Relaxed structures: Fd-3m HfMo2(110) on P-62m NaO(10-10)

2 cells of HfMo2(110) on 3 of NaO(10-10), with [001] along [1-213]; the film is strained by +1.1% and −0.8% in the plane and −0.2% along its normal. The learned potential PET-MAD placed the film on the substrate, for up to three pairs of terminations. DFT then relaxed up to 6 Å on each side of the interface, with the rest of the substrate held and the rest of the film rigid, and the same atoms of each slab alone.

The interface (20 Hf, 40 Mo, 72 Na and 72 O atoms), relaxed in r2SCAN+rVV10:
204
Lattice="4.4 6.1055 0 -8.8 6.1055 0 0 0 48" pbc="T T F"
Na -2.2 4.462 7.344
Na 2.2 4.462 7.344
Na -2.2 10.568 7.344
O -8.051 6.067 7.544
O -3.651 6.067 7.544
O 0.749 6.067 7.544
Na -0.001 2.004 7.59
O -5.159 6.072 7.559
O -0.759 6.072 7.559
O 3.641 6.072 7.559
Na -4.401 8.11 7.59
Na -0.001 8.11 7.59
O -2.965 3.062 9.113
O -1.442 3.068 9.108
O 1.435 3.062 9.113
O -5.842 9.173 9.108
O -2.965 9.168 9.113
O -1.442 9.173 9.108
Na -6.604 6.925 9.191
Na -2.203 6.925 9.191
Na 2.196 6.925 9.191
Na -4.401 4.878 9.273
Na -0.001 4.878 9.273
Na -4.401 10.984 9.273
Na -0.001 2.133 10.776
Na -4.401 8.239 10.776
Na -0.001 8.239 10.776
O -8.033 6.117 10.993
O -5.167 6.115 10.996
O -3.633 6.117 10.993
O -0.767 6.115 10.996
O 0.767 6.117 10.993
O 3.633 6.115 10.996
Na -2.2 4.172 11.136
Na 2.2 4.172 11.136
Na -2.2 10.277 11.136
Na -6.6 7.222 12.559
Na -2.2 7.222 12.559
Na 2.2 7.222 12.559
O -3.628 3.053 12.73
O -0.772 3.053 12.73
O 0.772 3.053 12.73
O -5.172 9.158 12.73
O -3.628 9.158 12.73
O -0.772 9.158 12.73
Na -4.4 5.189 12.906
Na 0 5.189 12.906
Na -4.4 11.295 12.906
Na 0 1.832 14.493
Na -2.2 3.872 14.493
Na 2.2 3.872 14.493
O -7.362 6.106 14.493
O -5.838 6.106 14.493
O -2.962 6.105 14.493
O -1.438 6.105 14.493
O 1.438 6.105 14.493
O 2.962 6.105 14.493
Na -4.4 7.938 14.493
Na 0 7.938 14.493
Na -2.2 9.977 14.493
Na -4.4 5.189 16.08
Na 0 5.189 16.08
Na -4.4 11.295 16.08
O -3.628 3.053 16.255
O -0.772 3.053 16.255
O 0.772 3.053 16.255
O -5.172 9.158 16.255
O -3.628 9.158 16.255
O -0.772 9.158 16.255
Na -6.6 7.222 16.427
Na -2.2 7.222 16.427
Na 2.2 7.222 16.427
Na -2.2 4.17 17.846
Na 2.2 4.17 17.846
Na -2.2 10.275 17.846
O -8.028 6.106 18.018
O -5.172 6.106 18.018
O -3.628 6.106 18.018
O -0.772 6.105 18.018
O 0.772 6.105 18.018
O 3.628 6.105 18.018
Na 0 2.137 18.194
Na -4.4 8.242 18.194
Na 0 8.242 18.194
O -2.962 3.053 19.781
O -1.438 3.053 19.781
O 1.438 3.053 19.781
Na -4.4 4.885 19.781
Na 0 4.885 19.781
Na -6.6 6.925 19.781
Na -2.2 6.924 19.781
Na 2.2 6.924 19.781
O -5.838 9.158 19.781
O -2.962 9.158 19.781
O -1.438 9.158 19.781
Na -4.4 10.991 19.781
Na 0 2.137 21.367
Na -4.4 8.242 21.367
Na 0 8.242 21.367
O -8.028 6.106 21.543
O -5.172 6.106 21.543
O -3.628 6.106 21.543
O -0.772 6.105 21.543
O 0.772 6.105 21.543
O 3.628 6.105 21.543
Na -2.2 4.17 21.715
Na 2.2 4.17 21.715
Na -2.2 10.275 21.715
O -1.172 2.94 23.123
Na -2.121 7.097 23.106
Na 2.073 7.179 23.084
Na 0.015 4.811 23.231
Na -6.388 7.391 23.212
O -3.786 2.921 23.434
Na -4.373 5.098 23.412
O -3.342 9.065 23.391
Na -4.335 11.26 23.381
O -4.872 9.091 23.494
O -0.91 9.069 23.493
O 1.442 3.233 23.93
Na 0.057 1.712 24.388
Na -2.262 3.609 24.852
O -1.346 5.749 24.941
O -7.245 6.113 25.005
Na -2.156 10.099 24.952
O -2.851 5.824 25.062
O -5.744 6.144 25.097
O 1.599 6.222 25.13
O 3.104 6.254 25.078
Na 2.867 4.079 25.17
Na -0.125 7.65 25.176
Na -4.064 7.758 25.208
Na 0.423 4.406 25.658
Na -4.41 5.205 26.553
Na -4.22 11.628 26.595
Na -6.578 7.79 26.765
Na 2.256 7.088 27.047
Na -1.788 5.629 27.091
O -5.484 9.939 27.453
O -2.285 3.249 27.666
O -4.047 7.34 27.769
O -0.448 7.64 27.819
O 0.121 1.39 27.852
O 0.42 4.565 27.861
Hf -0.578 3.099 28.912
Hf -3.819 2.953 29.022
Mo -4.407 9.159 29.039
Mo 2.208 4.493 29.099
Mo -2.163 7.692 29.175
Mo 0.062 6.121 29.259
Hf -4.832 6.251 29.323
Hf -8.263 6.253 29.368
Mo -2.207 9.931 30.322
Mo -2.154 5.436 30.465
Mo 2.173 6.857 30.475
Mo -6.511 8.483 30.484
Mo -2.19 3.107 31.7
Mo -4.38 4.587 31.729
Hf 0.56 4.599 31.747
Hf -0.534 7.679 31.749
Mo -0.008 1.566 31.774
Mo -6.561 6.135 31.78
Hf -3.78 7.709 31.773
Hf -4.932 10.699 31.755
Mo -2.169 5.375 33.106
Mo 2.213 6.909 33.103
Mo -6.585 8.44 33.104
Mo -2.175 9.971 33.077
Hf -3.825 3.095 34.427
Hf -0.526 3.096 34.427
Mo 2.225 4.621 34.426
Hf -8.225 6.148 34.427
Hf -4.926 6.149 34.427
Mo 0.025 6.148 34.428
Mo -2.175 7.674 34.426
Mo -4.375 9.201 34.428
Mo -2.175 5.386 35.756
Mo 2.225 6.912 35.757
Mo -6.576 8.438 35.756
Mo -2.175 9.965 35.757
Mo 0.027 1.569 37.058
Mo -2.173 3.095 37.059
Mo -4.373 4.622 37.058
Hf 0.574 4.626 37.08
Mo -6.573 6.148 37.059
Hf -3.826 7.679 37.08
Hf -0.523 7.678 37.079
Hf -4.923 10.73 37.079
Mo -2.188 5.367 38.392
Mo 2.242 6.932 38.394
Mo -6.588 8.42 38.392
Mo -2.158 9.985 38.394
Hf -3.819 3.104 39.669
Hf -0.527 3.092 39.671
Mo 2.228 4.623 39.742
Hf -4.927 6.145 39.671
Mo 0.027 6.146 39.745
Hf -8.219 6.157 39.669
Mo -2.172 7.676 39.742
Mo -4.373 9.199 39.745
Mo -2.19 5.361 40.838
Mo 2.25 6.933 40.837
Mo -6.59 8.414 40.838
Mo -2.15 9.985 40.837

The strained slab of Fd-3m HfMo2(110) alone (20 Hf and 40 Mo atoms), relaxed in r2SCAN+rVV10:
60
Lattice="4.4 6.1055 0 -8.8 6.1055 0 0 0 25.6" pbc="T T F"
Mo 2.184 4.568 6.985
Mo 0.154 6.193 6.977
Mo -2.045 7.578 6.977
Hf -3.79 3.072 7.084
Hf -0.462 3.141 7.091
Hf -8.207 6.13 7.097
Hf -4.833 6.176 7.096
Mo -4.247 9.257 7.052
Mo -2.112 5.416 8.213
Mo 2.255 6.907 8.22
Mo -6.495 8.502 8.19
Mo -2.16 9.928 8.186
Mo -4.356 4.629 9.55
Hf 0.631 4.655 9.549
Mo -6.532 6.178 9.544
Hf -3.761 7.699 9.54
Hf -0.498 7.671 9.545
Hf -4.902 10.729 9.546
Mo 0.063 1.586 9.55
Mo -2.137 3.125 9.559
Mo -2.129 5.401 10.907
Mo 2.259 6.929 10.907
Mo -6.535 8.458 10.9
Mo -2.135 9.977 10.9
Hf -3.784 3.112 12.214
Hf -0.486 3.112 12.214
Mo 2.266 4.638 12.213
Hf -8.184 6.164 12.214
Hf -4.886 6.165 12.214
Mo 0.066 6.165 12.214
Mo -2.134 7.69 12.213
Mo -4.334 9.217 12.214
Mo -2.135 5.402 13.543
Mo 2.265 6.928 13.543
Mo -6.535 8.455 13.543
Mo -2.135 9.981 13.543
Mo 0.068 1.585 14.845
Mo -2.132 3.111 14.846
Mo -4.332 4.638 14.845
Mo -6.532 6.164 14.846
Hf 0.615 4.643 14.867
Hf -3.785 7.695 14.867
Hf -0.482 7.694 14.866
Hf -4.882 10.747 14.866
Mo -2.148 5.383 16.179
Mo 2.282 6.949 16.181
Mo -6.548 8.436 16.179
Mo -2.118 10.001 16.181
Hf -3.779 3.12 17.456
Hf -0.486 3.109 17.458
Mo 2.269 4.639 17.528
Hf -8.178 6.173 17.456
Hf -4.886 6.161 17.458
Mo 0.068 6.162 17.532
Mo -2.131 7.692 17.528
Mo -4.332 9.215 17.532
Mo -2.149 5.378 18.625
Mo 2.29 6.949 18.624
Mo -6.55 8.43 18.625
Mo -2.11 10.002 18.624

The interface (20 Hf, 40 Mo, 72 Na and 72 O atoms), relaxed in r2SCAN+rVV10:
204
Lattice="4.4 6.1055 0 -8.8 6.1055 0 0 0 48" pbc="T T F"
Na -2.2 4.462 7.092
Na 2.2 4.462 7.092
Na -2.2 10.568 7.092
Na -0.001 2.004 7.337
O -8.051 6.067 7.292
O -5.159 6.072 7.307
O -3.651 6.067 7.292
O -0.759 6.072 7.307
O 0.749 6.067 7.292
O 3.641 6.072 7.307
Na -4.401 8.11 7.337
Na -0.001 8.11 7.337
O -2.965 3.062 8.86
O -1.442 3.068 8.855
O 1.435 3.062 8.86
Na -6.604 6.925 8.939
Na -2.203 6.925 8.939
Na 2.196 6.925 8.939
O -5.842 9.173 8.855
O -2.965 9.168 8.86
O -1.442 9.173 8.855
Na -4.401 4.878 9.021
Na -0.001 4.878 9.021
Na -4.401 10.984 9.021
Na -0.001 2.133 10.523
Na -4.401 8.239 10.523
Na -0.001 8.239 10.523
O -8.033 6.117 10.74
O -5.167 6.115 10.744
O -3.633 6.117 10.74
O -0.767 6.115 10.744
O 0.767 6.117 10.74
O 3.633 6.115 10.744
Na -2.2 4.172 10.884
Na 2.2 4.172 10.884
Na -2.2 10.277 10.884
Na -6.6 7.222 12.306
Na -2.2 7.222 12.306
Na 2.2 7.222 12.306
O -3.628 3.053 12.478
O -0.772 3.053 12.478
O 0.772 3.053 12.478
O -5.172 9.158 12.478
O -3.628 9.158 12.478
O -0.772 9.158 12.478
Na -4.4 5.189 12.654
Na 0 5.189 12.654
Na -4.4 11.295 12.654
Na 0 1.832 14.241
Na -2.2 3.872 14.241
Na 2.2 3.872 14.241
O -7.362 6.106 14.241
O -5.838 6.106 14.241
O -2.962 6.105 14.241
O -1.438 6.105 14.241
O 1.438 6.105 14.241
O 2.962 6.105 14.241
Na -4.4 7.938 14.241
Na 0 7.938 14.241
Na -2.2 9.977 14.241
Na -4.4 5.189 15.827
Na 0 5.189 15.827
Na -4.4 11.295 15.827
O -3.628 3.053 16.003
O -0.772 3.053 16.003
O 0.772 3.053 16.003
O -5.172 9.158 16.003
O -3.628 9.158 16.003
O -0.772 9.158 16.003
Na -6.6 7.222 16.175
Na -2.2 7.222 16.175
Na 2.2 7.222 16.175
Na -2.2 4.17 17.594
Na 2.2 4.17 17.594
Na -2.2 10.275 17.594
O -8.028 6.106 17.766
O -5.172 6.106 17.766
O -3.628 6.106 17.766
O -0.772 6.105 17.766
O 0.772 6.105 17.766
O 3.628 6.105 17.766
Na 0 2.137 17.941
Na -4.4 8.242 17.941
Na 0 8.242 17.941
O -2.962 3.053 19.528
O -1.438 3.053 19.528
O 1.438 3.053 19.528
Na -4.4 4.885 19.528
Na 0 4.885 19.528
Na -6.6 6.925 19.528
Na -2.2 6.924 19.528
Na 2.2 6.924 19.528
O -5.838 9.158 19.528
O -2.962 9.158 19.528
O -1.438 9.158 19.528
Na -4.4 10.991 19.528
Na 0 2.137 21.115
Na -4.4 8.242 21.115
Na 0 8.242 21.115
O -8.028 6.106 21.291
O -5.172 6.106 21.291
O -3.628 6.106 21.291
O -0.772 6.105 21.291
O 0.772 6.105 21.291
O 3.628 6.105 21.291
Na -2.2 4.17 21.463
Na 2.2 4.17 21.463
Na -2.2 10.275 21.463
Na -2.217 7.143 22.805
Na -6.67 7.26 22.87
Na 2.256 7.256 22.874
O -0.785 9.157 22.946
O -0.804 3.018 23.081
O -3.661 3.056 23.055
O -3.612 9.116 23.068
O -5.147 9.155 23.054
O 0.716 2.943 23.219
Na -4.427 5.182 23.196
Na 0.102 5.093 23.266
Na -4.527 11.321 23.333
O -7.288 5.997 24.634
Na -0.183 7.776 24.571
Na -2.104 9.977 24.564
Na -2.198 3.759 24.716
O -2.982 6.005 24.741
O 1.394 6.243 24.735
Na -4.467 7.829 24.673
O -1.464 5.888 24.799
O -5.801 6.069 24.907
O 2.88 6.425 24.957
Na 0.208 1.717 25.277
Na 2.172 4.552 25.994
O -0.937 9.009 26.26
Na -4.241 4.925 26.398
Na -2.187 7.089 26.504
Na 1.49 7.534 26.632
Na -7.298 5.322 26.719
Na -0.641 4.801 27.175
O -2.22 3.344 27.507
Na -5.468 7.897 27.525
O 0.695 2.71 27.93
O -5.455 10.092 27.898
O 1.204 5.703 27.993
O -3.187 8.386 28.061
Mo -1.179 9.079 28.2
Mo 3.309 5.994 28.449
Mo -1.108 2.527 29.167
Mo -3.38 3.828 29.206
Mo -7.746 7.016 29.293
Hf 1.593 3.914 29.351
Hf -3.918 9.945 29.41
Mo -5.669 5.399 29.463
Hf 0.391 6.921 29.488
Hf -2.934 6.955 29.569
Mo -1.259 4.561 30.634
Mo -5.679 7.645 30.725
Mo 3.235 6.216 30.791
Mo -1.185 9.206 30.825
Hf -2.824 2.356 32.01
Hf 0.439 2.368 31.989
Mo 0.982 5.389 32.031
Mo -5.599 9.945 32.032
Hf -7.258 5.4 32.052
Hf -3.964 5.391 32.053
Mo -1.212 6.894 32.057
Mo -3.41 8.441 32.064
Mo -1.211 4.61 33.351
Mo 3.203 6.164 33.386
Mo -5.606 7.684 33.383
Mo -1.188 9.209 33.399
Mo -1.201 2.337 34.703
Mo -3.401 3.863 34.704
Hf 1.551 3.863 34.704
Mo -5.601 5.39 34.703
Mo -7.801 6.916 34.704
Hf -2.849 6.916 34.704
Hf 0.449 6.916 34.704
Hf -3.951 9.969 34.704
Mo -1.192 4.63 36.012
Mo 3.187 6.139 36.014
Mo -5.592 7.683 36.012
Mo -1.213 9.191 36.014
Hf -2.832 2.359 37.328
Hf -7.232 5.412 37.328
Hf 0.447 2.336 37.369
Hf -3.953 5.388 37.369
Mo 0.974 5.384 37.352
Mo -1.204 6.886 37.355
Mo -3.426 8.436 37.352
Mo -5.604 9.939 37.355
Mo 3.201 6.171 38.605
Mo -1.198 9.224 38.605
Mo -1.191 4.634 38.8
Mo -5.591 7.686 38.8
Hf 1.596 3.928 39.912
Hf -2.804 6.981 39.912
Hf 0.518 7.029 39.908
Hf -3.882 10.082 39.908
Mo -1.187 2.45 39.981
Mo -3.325 3.912 39.966
Mo -5.587 5.503 39.981
Mo -7.725 6.965 39.966
Mo 3.24 6.244 40.996
Mo -1.16 9.297 40.996

The strained slab of Fd-3m HfMo2(110) alone (20 Hf and 40 Mo atoms), relaxed in r2SCAN+rVV10:
60
Lattice="4.4 6.1055 0 -8.8 6.1055 0 0 0 25.6" pbc="T T F"
Mo 3.182 6.109 6.442
Mo -1.217 9.164 6.443
Mo -1.238 2.317 7.492
Mo -3.406 3.792 7.505
Mo -5.641 5.371 7.493
Mo -7.807 6.848 7.503
Hf 1.547 3.831 7.62
Hf -2.853 6.883 7.62
Hf 0.461 6.906 7.629
Hf -3.94 9.959 7.628
Mo -1.277 4.504 8.732
Mo -5.678 7.556 8.732
Mo 3.164 6.089 8.895
Mo -1.236 9.142 8.895
Hf 0.41 2.276 10.124
Hf -3.991 5.329 10.124
Hf -2.866 2.3 10.15
Mo 0.954 5.321 10.165
Hf -7.266 5.353 10.15
Mo -1.235 6.834 10.165
Mo -3.446 8.374 10.165
Mo -5.635 9.887 10.166
Mo -1.235 4.568 11.469
Mo 3.178 6.112 11.511
Mo -5.635 7.621 11.469
Mo -1.222 9.165 11.511
Mo -1.233 2.282 12.806
Mo -3.433 3.808 12.807
Hf 1.519 3.807 12.806
Mo -5.633 5.335 12.806
Mo -7.832 6.861 12.807
Hf -2.881 6.86 12.806
Hf 0.417 6.861 12.807
Hf -3.983 9.914 12.807
Mo -1.224 4.575 14.115
Mo 3.155 6.083 14.116
Mo -5.624 7.628 14.115
Mo -1.245 9.136 14.116
Hf -2.864 2.303 15.43
Hf -7.264 5.356 15.43
Hf 0.414 2.28 15.472
Hf -3.986 5.333 15.472
Mo 0.942 5.328 15.454
Mo -1.236 6.831 15.457
Mo -3.458 8.381 15.454
Mo -5.636 9.884 15.457
Mo 3.17 6.116 16.707
Mo -1.23 9.169 16.707
Mo -1.223 4.578 16.903
Mo -5.623 7.631 16.903
Hf 1.564 3.873 18.015
Hf -2.836 6.926 18.015
Hf 0.486 6.973 18.011
Hf -3.914 10.026 18.011
Mo -1.219 2.394 18.084
Mo -3.357 3.857 18.069
Mo -5.619 5.447 18.084
Mo -7.757 6.91 18.069
Mo 3.208 6.188 19.099
Mo -1.192 9.241 19.099

The interface (20 Hf, 40 Mo, 72 Na and 72 O atoms), relaxed in r2SCAN+rVV10:
204
Lattice="4.4 6.1055 0 -8.8 6.1055 0 0 0 48" pbc="T T F"
Na -2.2 4.462 7.386
Na 2.2 4.462 7.386
Na -2.2 10.568 7.386
Na -0.001 2.004 7.631
O -8.051 6.067 7.586
O -5.159 6.072 7.601
O -3.651 6.067 7.586
O -0.759 6.072 7.601
O 0.749 6.067 7.586
O 3.641 6.072 7.601
Na -4.401 8.11 7.631
Na -0.001 8.11 7.631
O -1.442 3.068 9.149
O -5.842 9.173 9.149
O -1.442 9.173 9.149
O -2.965 3.062 9.154
O 1.435 3.062 9.154
Na -6.604 6.925 9.233
Na -2.203 6.925 9.233
Na 2.196 6.925 9.233
O -2.965 9.168 9.154
Na -4.401 4.878 9.315
Na -0.001 4.878 9.315
Na -4.401 10.984 9.315
Na -0.001 2.133 10.818
Na -4.401 8.239 10.818
Na -0.001 8.239 10.818
O -8.033 6.117 11.034
O -5.167 6.115 11.038
O -3.633 6.117 11.034
O -0.767 6.115 11.038
O 0.767 6.117 11.034
O 3.633 6.115 11.038
Na -2.2 4.172 11.178
Na 2.2 4.172 11.178
Na -2.2 10.277 11.178
Na -6.6 7.222 12.6
Na -2.2 7.222 12.6
Na 2.2 7.222 12.6
O -3.628 3.053 12.772
O -0.772 3.053 12.772
O 0.772 3.053 12.772
O -5.172 9.158 12.772
O -3.628 9.158 12.772
O -0.772 9.158 12.772
Na -4.4 5.189 12.948
Na 0 5.189 12.948
Na -4.4 11.295 12.948
Na 0 1.832 14.535
Na -2.2 3.872 14.535
Na 2.2 3.872 14.535
O -7.362 6.106 14.535
O -5.838 6.106 14.535
O -2.962 6.105 14.535
O -1.438 6.105 14.535
O 1.438 6.105 14.535
O 2.962 6.105 14.535
Na -4.4 7.938 14.535
Na 0 7.938 14.535
Na -2.2 9.977 14.535
Na -4.4 5.189 16.121
Na 0 5.189 16.121
Na -4.4 11.295 16.121
O -3.628 3.053 16.297
O -0.772 3.053 16.297
O 0.772 3.053 16.297
O -5.172 9.158 16.297
O -3.628 9.158 16.297
O -0.772 9.158 16.297
Na -6.6 7.222 16.469
Na -2.2 7.222 16.469
Na 2.2 7.222 16.469
Na -2.2 4.17 17.888
Na 2.2 4.17 17.888
Na -2.2 10.275 17.888
O -8.028 6.106 18.06
O -5.172 6.106 18.06
O -3.628 6.106 18.06
O -0.772 6.105 18.06
O 0.772 6.105 18.06
O 3.628 6.105 18.06
Na 0 2.137 18.235
Na -4.4 8.242 18.235
Na 0 8.242 18.235
O -2.962 3.053 19.822
O -1.438 3.053 19.822
O 1.438 3.053 19.822
Na -4.4 4.885 19.822
Na 0 4.885 19.822
Na -6.6 6.925 19.822
Na -2.2 6.924 19.822
Na 2.2 6.924 19.822
O -5.838 9.158 19.822
O -2.962 9.158 19.822
O -1.438 9.158 19.822
Na -4.4 10.991 19.822
Na 0 2.137 21.409
Na -4.4 8.242 21.409
Na 0 8.242 21.409
O -8.028 6.106 21.585
O -5.172 6.106 21.585
O -3.628 6.106 21.585
O -0.772 6.105 21.585
O 0.772 6.105 21.585
O 3.628 6.105 21.585
Na -2.2 4.17 21.757
Na 2.2 4.17 21.757
Na -2.2 10.275 21.757
Na -2.203 7.229 23.126
Na -6.674 7.239 23.168
Na 2.197 7.273 23.196
O -0.8 3.087 23.316
O 0.731 3.057 23.33
O -5.152 9.145 23.317
O -0.768 9.195 23.309
O -3.641 3.108 23.376
O -3.62 9.131 23.382
Na -4.42 5.239 23.509
Na 0.14 5.212 23.597
Na -4.543 11.282 23.625
Na -2.135 4.036 24.915
Na -2.166 10.041 24.914
Na -4.578 7.848 25.009
Na 0 1.91 25.104
O -7.426 6.033 25.114
O -5.909 6.053 25.064
O -3.004 6.118 25.135
O -1.488 6.225 25.068
Na -0.105 8.082 25.133
O 1.396 6.447 25.224
O 2.895 6.25 25.252
Na 2.614 4.253 26.565
O -0.939 3.387 26.741
Na -0.006 5.551 26.701
Na -4.503 5.304 26.876
Na -2.281 7.272 26.95
O -1.001 9.192 26.948
Na -7.113 7.168 27.027
O 0.53 3.289 27.056
Na 2.212 7.535 27.13
O -4.956 8.327 27.108
Na -3.285 10.015 27.533
O -3.255 6.5 28.707
Mo -0.558 3.82 28.826
O -2.713 3.469 28.858
Mo -4.931 7.638 28.882
Mo -0.577 9.002 28.861
Mo 3.815 5.948 29.252
Mo 1.572 5.007 30.119
Mo -0.44 6.506 30.123
Mo -2.596 8.137 30.134
Hf -3.262 5.065 30.153
Hf -2.27 2.007 30.314
Hf 1.09 2.017 30.324
Hf -6.52 5.097 30.326
Mo -4.924 9.677 30.304
Mo -0.538 4.303 31.542
Mo 3.866 5.858 31.614
Mo -4.934 7.415 31.582
Mo -0.523 8.884 31.584
Hf -2.169 6.599 32.829
Mo -0.543 2.034 32.914
Mo -2.731 3.557 32.875
Hf 2.205 3.553 32.902
Mo -4.913 5.097 32.863
Mo -7.13 6.617 32.93
Hf 1.082 6.586 32.873
Hf -3.255 9.657 32.892
Mo -0.526 4.317 34.22
Mo 3.873 5.843 34.22
Mo -4.926 7.369 34.22
Mo -0.527 8.896 34.22
Hf -2.176 2.026 35.549
Hf 1.123 2.027 35.549
Hf -6.576 5.079 35.549
Hf -3.277 5.08 35.549
Mo 1.674 5.079 35.549
Mo -0.526 6.605 35.548
Mo -2.726 8.132 35.549
Mo -4.926 9.658 35.548
Mo -0.542 4.302 36.849
Mo 3.886 5.859 36.848
Mo -4.942 7.355 36.849
Mo -0.514 8.912 36.848
Mo -0.525 2.029 38.226
Mo -2.728 3.549 38.228
Hf 2.251 3.58 38.169
Mo -4.925 5.082 38.226
Mo -7.128 6.602 38.228
Hf -2.149 6.633 38.169
Hf 1.097 6.582 38.169
Hf -3.303 9.635 38.169
Mo -0.534 4.35 39.596
Mo 3.891 5.812 39.588
Mo -4.934 7.403 39.596
Mo -0.509 8.865 39.588
Hf -2.215 1.958 40.676
Hf 1.167 2.089 40.677
Hf -6.615 5.01 40.676
Hf -3.233 5.142 40.677
Mo 1.691 5.075 40.669
Mo -2.709 8.128 40.669
Mo -0.517 6.588 40.785
Mo -4.917 9.641 40.785

The strained slab of Fd-3m HfMo2(110) alone (20 Hf and 40 Mo atoms), relaxed in r2SCAN+rVV10:
60
Lattice="4.4 6.1055 0 -8.8 6.1055 0 0 0 25.6" pbc="T T F"
Mo -0.523 4.315 6.975
Mo 3.894 6.009 6.975
Mo -4.924 7.368 6.976
Mo -0.506 9.063 6.975
Mo 1.685 5.163 7.974
Mo -0.515 6.689 8.037
Mo -2.715 8.215 7.974
Mo -4.914 9.742 8.037
Hf -2.16 2.116 8.166
Hf 1.131 2.104 8.167
Hf -6.561 5.169 8.167
Hf -3.269 5.157 8.167
Mo -0.523 4.394 9.398
Mo 3.893 5.931 9.398
Mo -4.923 7.447 9.398
Mo -0.507 8.984 9.398
Hf 2.239 3.65 10.712
Hf -2.161 6.702 10.712
Hf 1.131 6.676 10.712
Hf -3.269 9.729 10.712
Mo -0.515 2.11 10.763
Mo -2.715 3.636 10.767
Mo -4.915 5.163 10.763
Mo -7.115 6.689 10.767
Mo -0.515 4.4 12.057
Mo 3.885 5.926 12.057
Mo -4.915 7.452 12.057
Mo -0.515 8.979 12.057
Hf -2.164 2.109 13.387
Hf 1.134 2.11 13.386
Hf -6.564 5.162 13.387
Hf -3.266 5.163 13.386
Mo 1.685 5.162 13.387
Mo -0.515 6.688 13.386
Mo -2.715 8.215 13.387
Mo -4.915 9.741 13.386
Mo -0.531 4.385 14.686
Mo 3.897 5.942 14.685
Mo -4.931 7.438 14.686
Mo -0.503 8.995 14.685
Hf 2.263 3.663 16.007
Hf -2.137 6.716 16.007
Hf 1.109 6.665 16.006
Hf -3.291 9.718 16.006
Mo -0.513 2.112 16.064
Mo -2.717 3.632 16.066
Mo -4.913 5.165 16.064
Mo -7.117 6.685 16.066
Mo -0.523 4.433 17.433
Mo 3.902 5.895 17.425
Mo -4.923 7.486 17.433
Mo -0.498 8.948 17.425
Hf -2.204 2.041 18.513
Hf 1.178 2.172 18.514
Hf -6.604 5.094 18.513
Hf -3.222 5.225 18.514
Mo 1.702 5.159 18.506
Mo -2.698 8.211 18.506
Mo -0.506 6.671 18.623
Mo -4.906 9.724 18.623
